Relaxed structures from a DFT study of the gas-phase ligand exchange IrF6 + SiH(CH3)3 → IrHF5 + SiF(CH3)3

They can include metastable forms and fragments. Learned potentials proposed many of the starting structures.

A free molecule (3 C, 1 F, 9 H and 1 Si atoms, singlet), relaxed in ωB97X-D3(BJ):
14
pbc="F F F"
C -0.74 1.464 -0.691
H -0.062 2.194 -0.219
H -1.768 1.705 -0.38
H -0.674 1.596 -1.783
Si -0.281 -0.27 -0.197
C 1.427 -0.717 -0.786
H 2.182 -0.066 -0.318
H 1.511 -0.604 -1.878
H 1.673 -1.76 -0.531
C -0.459 -0.527 1.637
H -0.231 -1.568 1.915
H 0.229 0.131 2.191
H -1.485 -0.303 1.97
F -1.322 -1.273 -0.928

An intermediate (3 C, 6 F, 10 H, 1 Ir and 1 Si atoms, quartet), relaxed in ωB97X-D3(BJ):
21
pbc="F F F"
Ir -1.132 2.275 0.62
F 0.469 1.752 1.5
F -0.127 3.019 -0.727
F -1.08 0.529 -0.496
F -1.191 3.829 1.599
F -2.101 1.316 1.853
F -2.716 2.76 -0.271
C 1.662 0.001 -0.942
H 1.586 0.516 -1.912
H 2.433 -0.782 -1.03
H 1.985 0.726 -0.181
Si 0.054 -0.771 -0.477
H 3.47 -0.684 2.389
C -0.655 -1.878 -1.777
H -0.69 -1.374 -2.754
H -0.027 -2.779 -1.88
H -1.673 -2.203 -1.514
C -0.053 -1.45 1.234
H 0.594 -2.339 1.32
H -1.084 -1.754 1.474
H 0.277 -0.706 1.973
